Relaxed point defects in PdGe2 (Pnnm)

Each is one defect in a periodic cell, named by the atoms that it adds and removes. Nearby atoms may have rearranged, and its site needn't be the most stable one. Unless it was free, the lattice is the bulk crystal's, which may come from another functional.

One interstitial H atom (Ge24HPd12), relaxed in r2SCAN with the lattice free:
37
Lattice="-5.9398 -6.2083 0 -5.9239 6.1938 0 -11.8637 -0.0145 -8.6928" pbc="T T T"
Ge -16.774 2.303 -8.669
Ge -18.793 3.824 -8.669
Pd -14.856 -3.195 -7.239
Ge -16.118 -1.087 -7.239
H -14.821 -0.033 -7.239
Ge -19.751 0.712 -7.239
Ge -13.524 1.02 -7.239
Pd -14.787 3.128 -7.239
Ge -15.815 5.415 -7.239
Ge -12.869 -2.369 -5.81
Pd -17.805 -0.021 -5.766
Pd -11.838 -0.046 -5.766
Ge -16.774 2.303 -5.81
Ge -10.848 2.292 -5.733
Ge -12.855 3.85 -5.733
Pd -14.817 -3.117 -4.338
Ge -15.828 -0.777 -4.312
Ge -9.881 -0.806 -4.333
Ge -13.814 0.711 -4.312
Ge -7.898 0.753 -4.333
Pd -14.825 3.05 -4.338
Ge -10.863 -3.894 -2.893
Ge -12.856 -2.366 -2.893
Ge -6.933 -2.369 -2.893
Pd -11.841 -0.033 -2.893
Pd -5.938 -0.019 -2.893
Ge -10.846 2.317 -2.893
Ge -7.891 -5.483 -1.474
Ge -9.881 -0.806 -1.452
Ge -3.964 -0.763 -1.474
Ge -7.898 0.753 -1.452
Pd -8.902 -3.144 -1.447
Pd -8.877 3.092 -1.447
Ge -4.924 -3.902 -0.053
Ge -6.931 -2.344 -0.053
Pd -11.838 -0.046 -0.02
Pd -5.941 -0.006 -0.02
